Relaxed surfaces of CsMgH3 (Pmmn)

Miller indices refer to the conventional cell with roughly a = 6.1 Å, b = 10.0 Å, c = 8.6 Å. A slab's termination, or an adsorbate's site, needn't be the most stable one. Unless it was free, the lattice is the bulk crystal's, which may come from another functional.

A (001) slab (12 Cs, 36 H and 12 Mg atoms), relaxed in r2SCAN+rVV10:
60
Lattice="6.0647 0 0 0 9.8783 0 0 0 33.404" pbc="T T F"
H 0.003 7.409 8.319
H 3.029 7.409 8.319
Mg 4.549 7.409 9.282
Cs 1.516 5.318 9.487
Cs 1.516 9.499 9.487
H 4.549 5.374 10.029
H 4.549 9.444 10.029
H 3.312 7.409 11.072
H 5.785 7.409 11.072
Cs 4.549 2.47 11.246
H 1.516 2.47 11.595
Mg 4.549 6.037 11.834
Mg 4.549 8.781 11.834
H 3.038 0.002 12.494
H 6.059 0.002 12.494
H 3.038 4.937 12.494
H 6.059 4.937 12.494
Mg 1.516 1.069 13.068
Mg 1.516 3.871 13.068
H 4.549 7.409 13.288
H 0.285 2.47 13.832
H 2.747 2.47 13.832
Cs 1.516 7.409 13.97
H 1.516 0.526 14.948
H 1.516 4.413 14.948
Cs 4.549 0.221 15.339
Cs 4.549 4.718 15.339
Mg 1.516 2.47 15.546
H 0.086 2.47 16.734
H 2.947 2.47 16.734
H 3.118 7.409 16.67
H 5.979 7.409 16.67
Mg 4.549 7.409 17.858
Cs 1.516 5.161 18.065
Cs 1.516 9.657 18.065
H 4.549 5.465 18.456
H 4.549 9.352 18.456
Cs 4.549 2.47 19.434
H 3.318 7.409 19.572
H 5.779 7.409 19.572
H 1.516 2.47 20.116
Mg 4.549 6.008 20.336
Mg 4.549 8.81 20.336
H 0.005 4.941 20.91
H 3.027 4.941 20.91
H 0.005 9.877 20.91
H 3.027 9.877 20.91
Mg 1.516 1.098 21.57
Mg 1.516 3.842 21.57
H 4.549 7.409 21.809
Cs 1.516 7.409 22.158
H 0.28 2.47 22.332
H 2.753 2.47 22.332
H 1.516 0.435 23.375
H 1.516 4.504 23.375
Cs 4.549 0.379 23.917
Cs 4.549 4.56 23.917
Mg 1.516 2.47 24.122
H 3.035 2.47 25.085
H 6.062 2.47 25.085

A (110) slab (12 Cs, 36 H and 12 Mg atoms), relaxed in r2SCAN+rVV10 with the first 28 atoms held:
60
Lattice="8.4595 0 0 0 11.5914 0 0 0 25.5563" pbc="T T F"
H 5.976 4.568 10.639
H 2.484 10.364 10.639
H 7.052 2.255 10.66
H 1.407 8.051 10.66
H 4.177 2.151 10.831
H 4.282 7.946 10.831
Cs 2.864 5.217 11.037
Cs 5.595 11.013 11.037
Cs 1.521 1.311 12.198
H 0 4.209 12.198
Cs 6.939 7.107 12.198
H 0 10.005 12.198
Cs 5.595 3.202 13.358
Cs 2.864 8.997 13.358
H 4.177 0.472 13.565
H 4.282 6.268 13.565
H 7.052 0.367 13.735
H 1.407 6.163 13.735
H 2.484 3.85 13.757
H 5.976 9.646 13.757
Mg 0.612 4.341 14.058
Mg 7.848 10.137 14.058
H 0 2.623 14.782
Mg 3.09 5.521 14.782
H 7.641 5.521 14.782
H 0 8.418 14.782
H 0.819 11.316 14.782
Mg 5.369 11.316 14.782
Cs 2.978 0.675 8.156
Cs 5.481 6.471 8.156
H 4.154 3.743 8.4
H 4.306 9.539 8.4
H 5.964 1.202 8.609
H 7.061 3.467 8.582
H 2.496 6.998 8.609
H 1.399 9.263 8.582
Mg 7.737 1.627 9.075
Mg 0.723 7.422 9.075
Mg 5.341 2.947 9.548
Mg 3.119 8.743 9.548
H 0.788 2.748 9.566
H 8.413 5.774 9.566
H 7.672 8.543 9.566
H 0.047 11.57 9.566
Mg 7.859 4.061 10.285
Mg 0.6 9.856 10.285
Mg 7.828 0.912 15.552
Mg 0.631 6.707 15.552
H 5.942 1.417 15.787
H 1.387 4.846 15.823
H 2.518 7.213 15.787
H 7.072 10.641 15.823
H 4.34 4.705 15.978
H 4.119 10.501 15.978
Cs 2.873 1.984 16.107
Cs 5.586 7.78 16.107
H 0.17 1.198 17.225
H 8.29 6.994 17.225
Cs 7.16 4.002 17.261
Cs 1.299 9.798 17.261

A (011) slab (12 Cs, 36 H and 12 Mg atoms), relaxed in r2SCAN+rVV10:
60
Lattice="6.0647 0 0 0 13.0055 0 0 0 29.2307" pbc="T T F"
H 0.158 3.562 7.998
Cs 4.526 1.054 8.771
H 1.448 1.18 9.181
Mg 1.232 3.262 9.387
Cs 1.522 10.696 9.453
H 4.562 11.066 9.832
H 3.108 8.298 9.894
H 5.999 8.297 9.898
Cs 4.538 5.564 10.282
H 1.453 4.899 10.397
H 2.717 2.762 10.619
Mg 4.554 9.112 10.655
H 0.211 2.685 10.878
Mg 1.534 1.15 11.143
H 3.083 0.025 11.383
H 0.008 12.995 11.441
Mg 4.566 11.775 11.651
H 3.325 10.239 11.938
H 5.784 10.227 11.942
Mg 1.536 3.892 12.105
Cs 1.518 7.548 12.276
H 4.549 8.032 12.435
H 1.591 2.016 12.891
H 3.011 4.626 12.943
H 0.119 4.619 13.057
Cs 4.593 2.046 13.44
Mg 4.552 9.679 13.451
H 4.556 11.672 13.636
Cs 1.529 12.117 14.204
H 0.002 9.25 14.617
H 3.034 9.258 14.614
Cs 4.561 6.391 15.026
H 1.524 6.836 15.595
Cs 1.561 3.456 15.791
Mg 1.52 8.829 15.78
H 3.151 0.884 16.174
H 6.043 0.877 16.287
H 4.623 3.487 16.34
H 1.517 10.476 16.795
Cs 4.55 10.96 16.954
Mg 4.568 1.61 17.126
H 0.293 8.269 17.293
H 2.751 8.281 17.289
Mg 1.534 6.733 17.58
H 0.05 5.477 17.847
H 3.041 5.513 17.789
Mg 4.566 4.353 18.088
H 3.243 2.817 18.352
H 5.749 2.741 18.612
Mg 1.522 9.396 18.575
H 4.486 0.604 18.834
Cs 1.506 12.944 18.949
H 0.076 10.21 19.337
H 2.967 10.211 19.333
H 1.529 7.442 19.399
Mg 4.264 2.24 19.844
Cs 4.555 7.812 19.778
H 4.481 4.322 20.05
Cs 1.493 4.448 20.46
H 3.19 1.94 21.233

A (131) slab (24 Cs, 72 H and 24 Mg atoms), relaxed in r2SCAN+rVV10 with the first 50 atoms held:
120
Lattice="10.4088 0 0 0.192 17.7828 0 0 0 29.4613" pbc="T T F"
Mg 3.147 0.637 12.409
Cs 0.545 11.906 12.485
H 4.861 17.193 12.536
H 3.638 11.703 12.62
H 8.832 2.761 12.654
Cs 7.389 15.262 12.91
H 1.985 2.099 13.097
H 8.202 5.686 13.057
H 4.509 1.85 13.263
H 5.3 6.148 13.362
H 0.192 15.039 13.362
H 6.091 10.445 13.461
H 8.616 10.197 13.627
H 2.398 6.61 13.666
Cs 3.403 14.816 13.813
H 6.963 0.592 14.103
H 1.769 9.535 14.069
Cs 10.056 0.39 14.238
H 5.932 12.886 14.188
Mg 7.453 11.658 14.314
H 3.078 0.19 14.372
Mg 5.161 0.205 14.362
Mg 3.147 2.174 14.71
H 3.534 4.098 14.731
Cs 0.322 4.601 14.697
H 8.834 12.99 14.731
Cs 6.745 3.596 14.764
Mg 3.92 6.023 14.751
Mg 1.906 7.992 15.1
H 3.989 8.007 15.09
Mg 10.214 14.321 15.147
Cs 7.42 7.807 15.223
H 1.327 13.094 15.274
H 0.105 7.605 15.358
H 5.49 16.445 15.392
Cs 3.856 11.164 15.648
H 4.669 1.587 15.795
H 9.052 15.783 15.835
H 1.168 15.535 16.001
H 1.767 2.049 16.1
H 7.067 10.941 16.1
H 2.558 6.347 16.199
H 9.274 2.511 16.404
H 5.082 6.098 16.365
Cs 10.278 10.717 16.551
H 8.644 5.436 16.807
H 3.621 14.277 16.841
H 2.398 8.787 16.926
Cs 6.715 14.074 16.976
Mg 3.92 7.56 17.052
H 10.303 15.685 8.486
H 0.381 12.519 8.684
H 8.625 0.515 8.833
H 5.328 3.641 9.115
Mg 0.455 14.14 9.337
Cs 7.596 12.513 9.355
Mg 8.912 16.585 9.401
H 7.283 15.818 9.641
Mg 6.578 4.684 9.769
Cs 4.311 15.98 9.802
H 8.386 4.33 9.858
Cs 0.434 1.851 10.175
H 6.146 6.412 10.288
H 1.76 14.763 10.525
H 3.376 1.19 10.642
H 8.86 10.094 10.788
H 9.689 14.441 10.777
H 5.926 10.72 10.945
Cs 6.573 1.278 11.054
H 9.67 17.016 11.139
H 5.398 13.705 11.316
H 0.189 4.831 11.506
Cs 3.328 4.269 11.552
H 6.63 4.361 11.669
Mg 0.554 15.751 11.68
Mg 8.826 4.34 11.756
Mg 7.458 10.098 12.001
H 1.915 17.067 11.998
Mg 6.643 6.361 12.139
Cs 3.964 8.849 12.131
H 7.099 8.16 12.205
Cs 10.259 7.891 12.254
Mg 5.438 12.11 12.326
H 7.527 12.128 12.328
H 10.138 13.862 17.078
H 10.395 0.012 17.236
Mg 1.832 13.886 17.181
H 5.382 8.849 17.261
Cs 7.281 0.466 17.518
Mg 0.367 1.88 17.5
Mg 10.195 15.872 17.513
Cs 3.27 17.225 17.534
H 0.456 3.901 17.777
H 6.875 3.408 17.911
Mg 8.703 3.882 17.883
Mg 6.662 10.196 17.86
H 8.196 9.03 17.983
H 1.86 12.264 18.043
Cs 3.667 3.983 18.185
H 5.416 11.531 18.327
H 1.326 15.255 18.509
Cs 0.45 7.025 18.697
H 8.753 15.815 18.668
H 3.702 7.008 18.798
H 7.894 11.585 18.759
H 9.439 2.232 18.914
H 1.568 1.932 18.973
Cs 6.744 6.609 19.389
H 10.45 10.249 19.519
H 9.193 4.635 19.594
Mg 0.372 3.489 19.697
H 6.508 9.721 19.811
Cs 3.17 10.23 19.758
Mg 8.7 9.762 19.992
Mg 6.552 11.588 20.24
Cs 10.125 13.23 20.157
H 1.641 4.441 20.492
H 8.818 8.077 20.646
H 5.254 12.474 21.05
H 8.16 11.189 21.214

A (010) slab (12 Cs, 36 H and 12 Mg atoms), relaxed in r2SCAN+rVV10:
60
Lattice="6.0647 0 0 0 8.4595 0 0 0 36.1366" pbc="T T F"
H 0.043 8.353 8.177
Cs 4.534 2.835 8.511
H 1.455 2.461 8.712
Mg 1.194 0.624 9.345
H 2.707 1.315 10.517
Mg 1.519 3.134 10.62
Cs 4.536 6.855 10.573
H 0.209 1.454 10.735
H 3.019 4.203 10.696
H 1.441 7.654 10.726
H 0.051 4.254 10.75
Mg 1.548 0.608 12.06
H 1.581 2.469 12.597
Cs 4.583 2.85 12.933
H 3.081 8.454 13.099
H 0.035 0.018 13.165
Cs 1.539 5.589 13.376
H 4.576 5.973 13.63
Mg 4.581 7.842 14.206
H 4.569 0.816 15.599
Cs 1.54 1.519 15.604
H 3.143 4.177 15.604
H 5.995 4.175 15.604
Mg 4.569 5.371 15.6
H 5.798 7.048 15.601
H 3.342 7.052 15.59
Mg 4.567 7.849 16.979
H 4.565 5.978 17.558
Cs 1.535 5.596 17.814
H 0.017 0 18.071
H 3.05 0 18.066
Cs 4.567 2.863 18.323
H 1.533 2.481 18.578
Mg 1.535 0.61 19.158
H 0.31 1.407 20.547
H 2.765 1.412 20.536
Mg 1.537 3.088 20.536
H 0.111 4.282 20.533
H 2.963 4.285 20.533
Cs 4.572 6.941 20.533
H 1.537 7.644 20.538
Mg 1.549 0.617 21.93
H 1.544 2.487 22.507
Cs 4.571 2.87 22.76
H 0.049 0.006 23.038
H 3.068 8.441 22.972
Cs 1.55 5.61 23.204
H 4.614 5.99 23.54
Mg 4.58 7.852 24.077
H 4.473 0.805 25.41
H 3.083 4.206 25.386
H 6.051 4.256 25.44
H 3.241 7.006 25.402
Mg 4.552 5.326 25.517
Cs 1.504 1.604 25.563
H 5.739 7.145 25.619
Mg 4.227 7.835 26.792
H 4.487 5.999 27.425
Cs 1.502 5.624 27.625
H 3.075 0.107 27.96

A (101) slab (18 Cs, 54 H and 18 Mg atoms), relaxed in r2SCAN+rVV10 with the first 34 atoms held:
90
Lattice="9.8783 0 0 0 10.4088 0 0 0 30.8483" pbc="T T F"
H 2.47 0.976 12.502
H 2.47 8.86 12.8
Cs 0.252 3.211 13.119
Cs 4.688 3.211 13.119
H 7.409 5.11 13.515
H 0 0 13.556
H 4.939 0 13.556
H 2.47 5.298 13.597
Cs 5.191 7.198 13.992
Cs 9.627 7.198 13.992
H 7.409 1.549 14.311
H 7.409 9.433 14.609
Mg 6.025 0.386 15.144
Mg 8.792 0.386 15.144
H 2.47 3.078 15.434
Mg 2.47 5.161 15.452
Cs 2.47 10.056 15.674
H 0.51 4.669 15.805
H 4.43 4.669 15.805
H 2.47 6.963 15.918
H 0 1.767 16.02
H 4.939 1.767 16.02
H 7.409 6.98 16.122
H 5.449 9.274 16.235
H 9.369 9.274 16.235
Cs 7.409 3.886 16.366
H 7.409 0.455 16.606
Mg 7.409 8.781 16.588
Mg 1.086 3.147 16.896
Mg 3.853 3.147 16.896
H 2.47 4.509 17.431
H 2.47 1.985 17.729
Cs 0.252 6.745 18.048
Cs 4.688 6.745 18.048
Cs 0.023 9.989 8.238
Cs 4.916 9.989 8.238
H 7.409 1.478 8.265
H 2.47 1.573 8.509
H 0.147 6.997 8.846
H 4.792 6.997 8.846
Cs 5.246 3.731 9.001
Cs 9.572 3.731 9.001
H 7.409 8.457 9.455
H 7.409 5.853 9.717
Mg 6.016 7.241 10.226
Mg 8.801 7.241 10.226
Mg 2.47 1.564 10.407
H 2.47 9.913 10.485
H 0.519 1.125 10.807
H 4.42 1.125 10.807
H 2.47 3.401 10.773
Cs 2.47 6.554 10.822
H 7.409 3.423 11.158
H 4.986 8.686 11.174
H 9.832 8.686 11.174
H 5.456 5.68 11.348
H 9.362 5.68 11.348
Cs 7.409 0.336 11.481
Mg 7.409 5.233 11.668
H 7.409 7.295 11.7
Mg 1.082 10.024 11.973
Mg 3.857 10.024 11.973
H 0.005 3.539 18.477
H 4.934 3.539 18.477
H 7.409 8.652 18.46
H 2.47 8.838 18.7
Cs 5.126 0.269 19.007
Cs 9.692 0.269 19.007
H 7.409 5.075 19.245
H 7.409 2.515 19.464
Mg 6.017 3.893 20.065
Mg 8.801 3.893 20.065
H 2.47 6.43 20.147
Mg 2.47 8.742 20.593
Cs 2.47 2.898 20.715
H 0.481 8.031 20.796
H 4.459 8.031 20.796
H 5.066 5.291 20.935
H 9.752 5.291 20.935
H 2.47 0.086 20.988
H 5.483 2.36 21.091
H 9.335 2.36 21.091
Cs 7.409 7.556 21.228
Mg 7.409 1.924 21.347
H 7.409 0.135 21.418
H 7.409 3.888 21.506
Mg 1.171 6.419 21.549
Mg 3.768 6.419 21.549
H 2.47 7.696 22.268
H 2.47 5.278 22.409

A (221) slab (30 Cs, 90 H and 30 Mg atoms), relaxed in r2SCAN+rVV10 with the first 82 atoms held:
150
Lattice="11.5914 0 0 -3.1731 17.6908 0 0 0 31.0958" pbc="T T F"
H 9.336 6.439 12.486
Cs 10.28 0.7 12.632
Cs 0.579 4.935 12.552
Mg 7.514 7.294 12.563
H 7.023 5.415 12.821
H 8.694 8.873 12.837
Cs 5.217 13.857 12.803
H 7.946 12.441 13.02
H 2.151 12.541 12.989
H 3.645 3.74 13.133
H 0 8.09 13.076
H 5.796 8.09 13.076
H -1.587 16.936 13.076
H 4.209 16.936 13.076
H 9.441 3.639 13.164
Cs 6.375 2.323 13.349
H 2.898 7.307 13.316
H 4.568 10.765 13.332
Cs 1.311 15.481 13.521
Mg 4.077 8.887 13.59
Cs -0.579 11.246 13.601
H 2.255 9.742 13.666
H 1.228 2.076 13.842
Mg 9.873 7.717 13.948
Mg 8.694 5.135 13.979
H 3.54 1.04 14.136
H 8.051 7.051 14.489
Mg 2.898 2.955 14.645
Mg 1.719 0.373 14.677
H 10.364 6.015 14.783
Cs -2.594 14.535 15.023
H 6.163 16.039 14.958
Mg 4.341 16.894 15.034
Cs 7.107 10.3 15.104
H 8.694 0.783 15.309
Cs 5.217 5.767 15.275
H 3.85 15.016 15.293
H 0 0 15.548
H 5.796 0 15.548
H 7.946 4.351 15.491
H 2.151 4.451 15.461
H -1.587 8.845 15.548
H 4.209 8.845 15.548
H 6.268 13.24 15.635
H 0.472 13.34 15.604
H 4.568 2.675 15.803
Cs 3.202 11.924 15.821
H -0.275 16.908 15.787
Cs 1.311 7.391 15.992
Mg 4.077 0.796 16.062
H 2.255 1.652 16.138
Cs 11.013 3.155 16.073
H -1.946 11.676 16.313
Mg 6.7 17.317 16.419
Mg 5.521 14.736 16.451
H 0.367 10.64 16.607
H 4.878 16.651 16.96
Mg -1.454 9.974 17.148
Mg -0.275 12.556 17.117
H 7.191 15.615 17.254
H 6.163 7.949 17.429
Cs 8.997 6.445 17.495
Mg 4.341 8.804 17.506
Cs 7.107 2.209 17.575
Cs 2.044 15.367 17.746
H 3.85 6.925 17.764
H 5.521 10.383 17.78
H -1.022 14.051 17.932
H 4.209 0.755 18.019
H 10.005 0.755 18.019
H 2.623 9.6 18.019
H 8.418 9.6 18.019
H 4.773 13.951 17.963
H 6.268 5.149 18.106
H 0.472 5.25 18.076
Cs 3.202 3.833 18.292
H -0.275 8.817 18.259
H 1.395 12.275 18.274
Mg 0.904 10.397 18.533
Cs 7.839 12.756 18.544
Cs -1.862 16.991 18.464
H -0.918 11.252 18.609
H 7.135 2.517 8.235
H 4.368 0.681 9.007
H 3.428 17.347 9.299
Mg 6.184 1.582 9.454
Mg 1.659 16.85 9.988
Cs 0.831 13.061 10.121
H -2.34 14.586 10.066
Cs 8.243 4.303 10.235
Cs -1.355 8.729 10.3
H 7.017 13.549 10.425
Mg 7.424 15.415 10.391
H 5.446 3.02 10.511
H -2.98 16.981 10.479
H -0.004 16.202 10.637
H 7.298 7.403 10.683
H -2.028 11.673 10.668
H 3.689 11.83 10.686
H 5.781 16.219 10.735
H 1.371 7.182 10.802
Cs 6.333 10.479 10.834
H 2.758 15.496 10.814
H 7.78 1.263 10.935
Cs 4.425 5.992 11.043
Mg 4.098 17.083 11.094
Cs 2.739 1.665 11.152
H 5.398 0.238 11.415
H 1.185 10.185 11.377
Mg 8.739 13.184 11.442
Mg -1.707 15.81 11.46
H 3.564 9.093 11.674
Mg 2.9 11.02 12.141
Mg 1.719 8.45 12.151
H 8.088 15.135 12.161
H -1.173 14.083 12.274
H 9.591 3.608 18.821
H 0.33 2.556 18.935
Mg 6.7 9.241 18.945
Mg 5.518 6.671 18.955
H 4.855 8.597 19.422
Mg 10.125 1.881 19.636
Mg -0.321 4.507 19.654
H 7.233 7.505 19.719
H 3.02 17.453 19.681
Cs 5.679 16.026 19.944
Mg 4.32 0.608 20.002
Cs 3.993 11.698 20.052
H 0.639 16.428 20.161
H 5.661 2.195 20.282
Cs 2.085 7.212 20.262
H 7.047 10.509 20.294
H 2.637 1.472 20.361
H 4.729 5.86 20.41
H 10.447 6.018 20.427
H 1.121 10.288 20.413
H 8.422 1.488 20.459
H 11.398 0.71 20.617
H 2.972 14.67 20.585
Mg 0.994 2.276 20.704
H 1.402 4.142 20.671
Cs 9.774 8.961 20.796
Cs 0.175 13.388 20.86
H 10.758 3.105 21.029
Cs 7.588 4.63 20.975
Mg 6.76 0.841 21.108
Mg 2.235 16.108 21.641
H 4.99 0.343 21.797
H 4.05 17.01 22.089
H 1.283 15.174 22.861

A (011) slab (12 Cs, 36 H and 12 Mg atoms), relaxed in r2SCAN+rVV10 with the first 22 atoms held:
60
Lattice="6.0647 0 0 0 13.0055 0 0 0 28.6975" pbc="T T F"
Mg 4.549 6.28 12.096
H 3.32 4.712 12.391
H 5.777 4.712 12.391
Mg 1.516 11.389 12.595
Cs 1.516 2.079 12.727
H 4.549 2.523 12.849
H 1.516 9.506 13.409
H 0.088 12.164 13.5
H 2.944 12.164 13.5
Mg 4.549 4.178 13.896
Cs 4.549 9.557 13.866
H 4.549 6.16 14.082
Cs 1.516 6.617 14.615
H 0 3.752 15.067
H 3.032 3.752 15.067
Cs 4.549 0.887 15.518
H 1.516 1.343 16.051
Mg 1.516 3.325 16.237
Cs 1.516 10.951 16.267
H 3.12 8.344 16.633
H 5.977 8.344 16.633
H 4.549 11.003 16.724
Cs 1.516 1.062 8.4
H 0.076 11.439 8.731
H 2.956 11.439 8.731
Cs 4.549 8.944 9.24
H 1.516 8.778 9.65
Mg 1.516 10.884 9.754
Cs 1.516 5.414 10.012
H 3.101 2.807 10.211
H 5.997 2.807 10.211
H 4.549 5.522 10.283
H 1.516 12.522 10.956
Cs 4.549 12.838 10.985
Mg 4.549 3.602 11.077
H 0.286 10.284 11.324
H 2.746 10.284 11.324
Mg 1.516 8.74 11.608
H 0 7.504 11.866
H 3.032 7.504 11.866
H 1.516 4.991 17.231
Cs 4.549 5.368 17.37
Mg 4.549 9.22 17.4
H 0.279 2.781 17.727
H 2.753 2.781 17.727
Mg 1.516 1.211 18.071
H 3.046 12.998 18.132
H 6.051 12.998 18.132
Mg 4.549 11.913 18.482
H 3.35 10.014 18.857
H 5.747 10.014 18.857
Mg 1.516 3.877 19.03
Cs 1.516 7.4 19.591
H 1.516 2.014 19.816
H 0.073 4.745 19.761
H 2.96 4.745 19.761
Cs 4.549 2.267 20.333
Mg 4.549 9.95 20.349
H 4.549 11.783 20.402
H 4.549 8.447 21.237

A (201) slab (24 Cs, 72 H and 24 Mg atoms), relaxed in r2SCAN+rVV10 with the first 50 atoms held:
120
Lattice="9.8783 0 0 0 17.9731 0 0 0 29.1609" pbc="T T F"
Cs 2.47 15.007 12.239
H 2.47 9.191 12.407
H 5.449 14.1 12.564
H 9.369 14.1 12.564
Cs 5.191 4.755 12.692
Cs 9.627 4.755 12.692
Mg 7.409 13.53 12.769
H 2.47 0.398 12.949
H 0 7.963 13.153
H 4.939 7.963 13.153
H 0 16.95 13.153
H 4.939 16.95 13.153
H 7.409 15.528 13.357
Mg 2.47 2.397 13.538
Cs 0.252 11.171 13.614
Cs 4.688 11.171 13.614
H 0.51 1.826 13.742
H 4.43 1.826 13.742
H 7.409 6.736 13.899
Cs 7.409 0.92 14.067
H 7.409 9.246 14.304
Mg 1.086 0.064 14.374
Mg 3.853 0.064 14.374
H 2.47 4.001 14.48
H 7.409 12.889 14.515
H 2.47 13.047 14.646
H 7.409 3.962 14.681
Mg 6.025 7.899 14.787
Mg 8.792 7.899 14.787
H 2.47 16.691 14.857
Cs 2.47 7.043 15.094
H 2.47 1.227 15.262
H 5.449 6.137 15.419
H 9.369 6.137 15.419
Cs 5.191 14.765 15.547
Cs 9.627 14.765 15.547
Mg 7.409 5.566 15.623
H 2.47 10.408 15.804
H 0 0 16.008
H 4.939 0 16.008
H 0 8.987 16.008
H 4.939 8.987 16.008
H 7.409 7.565 16.211
Mg 2.47 12.407 16.392
Cs 0.252 3.208 16.468
Cs 4.688 3.208 16.468
H 0.51 11.836 16.597
H 4.43 11.836 16.597
H 7.409 16.746 16.753
Cs 7.409 10.93 16.922
H 7.409 5.016 8.354
H 7.409 1.941 8.758
H 7.409 7.375 8.906
H 2.47 11.286 8.86
Mg 6.106 6.038 9.41
Mg 8.711 6.038 9.41
Cs 2.47 5.126 9.546
Mg 7.409 3.518 9.626
H 5.37 4.288 9.624
H 9.448 4.288 9.624
Cs 5.022 12.908 9.809
Cs 9.795 12.908 9.809
H 2.47 8.374 10.112
H 0.097 6.969 10.352
H 4.842 6.969 10.352
Mg 2.47 10.388 10.473
H 0.152 15.956 10.499
H 4.787 15.956 10.499
Cs 0.011 1.04 10.628
Cs 4.928 1.04 10.628
H 7.409 5.61 10.739
H 0.501 9.868 10.88
H 4.438 9.868 10.88
H 7.409 14.669 11.048
Cs 7.409 9.018 11.338
H 7.409 2.909 11.423
Mg 1.098 8.127 11.525
Mg 3.841 8.127 11.525
H 2.47 11.984 11.53
H 7.409 17.252 11.515
H 2.47 2.993 11.716
H 7.409 11.972 11.676
Mg 6.019 15.866 11.901
Mg 8.798 15.866 11.901
H 2.47 6.702 11.997
H 7.409 1.261 17.164
Mg 1.08 10.07 17.26
Mg 3.859 10.07 17.26
H 7.409 4.97 17.445
H 2.47 13.965 17.485
H 2.47 8.685 17.646
H 7.409 13.952 17.631
Mg 6.037 17.809 17.635
Mg 8.78 17.809 17.635
H 2.47 5.054 17.737
Cs 2.47 16.919 17.823
H 2.47 11.267 18.112
H 5.44 16.068 18.281
H 9.377 16.068 18.281
H 2.47 2.353 18.421
Cs 4.95 6.923 18.533
Cs 9.867 6.923 18.533
H 5.091 9.981 18.662
H 9.726 9.981 18.662
Mg 7.409 15.549 18.688
H 5.036 0.995 18.809
H 9.781 0.995 18.809
H 7.409 17.562 19.049
Cs 0.083 13.028 19.352
Cs 4.856 13.028 19.352
H 0.43 3.675 19.537
H 4.509 3.675 19.537
Mg 2.47 4.445 19.535
Cs 7.409 2.838 19.615
Mg 1.167 1.925 19.751
Mg 3.772 1.925 19.751
H 2.47 0.588 20.254
H 7.409 14.65 20.301
H 2.47 6.022 20.402
H 2.47 2.947 20.807

A (121) slab (18 Cs, 54 H and 18 Mg atoms), relaxed in r2SCAN+rVV10 with the first 38 atoms held:
90
Lattice="10.4088 0 0 -3.3416 13.9556 0 0 0 26.8467" pbc="T T F"
H 4.669 1.228 11.471
Mg 3.92 7.331 11.532
H 1.957 12.236 11.65
H 1.767 1.741 11.679
H 8.644 5.201 11.708
H 5.3 8.719 11.679
Mg 6.681 10.106 11.826
H 9.274 2.253 11.887
H 8.202 8.927 12.191
H 5.518 11.674 12.213
H -2.366 11.463 12.425
Cs 0.322 7.108 12.937
H 0.455 3.903 13.009
Mg 8.781 3.89 13.021
Mg 0.386 1.891 13.066
Cs 3.886 3.733 13.178
Cs 7.198 0.487 13.292
H 0 0 13.423
H 6.98 3.561 13.351
H 3.534 6.978 13.423
H 0.087 10.395 13.496
Cs -0.13 13.469 13.555
Cs 3.181 10.222 13.668
Mg -1.714 10.065 13.825
H 6.612 10.053 13.838
Mg 6.681 12.065 13.781
Cs 6.745 6.847 13.91
H 9.433 2.492 14.422
H 1.549 2.281 14.633
H -1.135 5.028 14.656
Mg 0.386 3.85 15.021
H -2.206 11.702 14.96
H -1.577 8.755 15.139
H 5.11 1.719 15.197
H 1.767 5.237 15.168
H 5.3 12.215 15.168
Mg 3.147 6.624 15.315
H 2.398 12.727 15.376
H -1.436 12.475 7.824
H 1.842 8.922 8.315
Mg -0.176 13.575 8.424
H 2.357 5.674 8.486
H 1.965 1.282 8.833
H 1.417 12.476 8.758
H 4.503 1.011 8.946
Mg 1.892 7.46 9.365
Cs 3.863 10.657 9.384
H 4.016 7.269 9.531
Mg 3.667 5.311 9.744
Cs 7.457 7.324 9.728
H 0.108 7.068 9.846
Cs 0.384 4.007 9.853
H 3.627 3.468 10.018
H 6.921 10.287 9.995
H 7.064 0.056 10.131
Cs 6.954 13.41 10.084
Cs 6.693 2.969 10.184
Cs -0.203 10.387 10.218
Mg 3.149 1.595 10.289
Mg 1.895 13.556 10.298
H -0.26 13.536 10.38
H 5.118 5.659 11.03
H 2.525 5.937 11.078
H 2.425 8.512 11.128
H 4.636 5.386 15.643
H 1.952 8.15 15.616
H 4.5 7.963 15.915
Mg 5.102 0.377 16.413
Mg 3.954 12.249 16.434
H 7.3 0.345 16.469
Cs 7.322 3.679 16.584
Cs 0.341 10.757 16.625
Cs 0.23 0.531 16.666
H 3.503 10.45 16.693
H -0.004 13.834 16.672
H 0.151 3.595 16.844
H 6.95 6.827 16.943
Cs 6.611 9.766 16.982
Cs -0.216 6.703 17.246
H 3.03 6.507 17.298
Mg 5.134 6.501 17.439
Mg 3.118 8.532 17.383
Cs 3.141 3.399 17.456
H 4.505 12.574 18.225
H 5.551 0.681 18.267
H 1.59 8.884 18.33
Mg 7.371 0.413 18.403
H 5.284 4.947 18.405
H 4.7 8.162 18.4
H 8.606 1.57 18.846
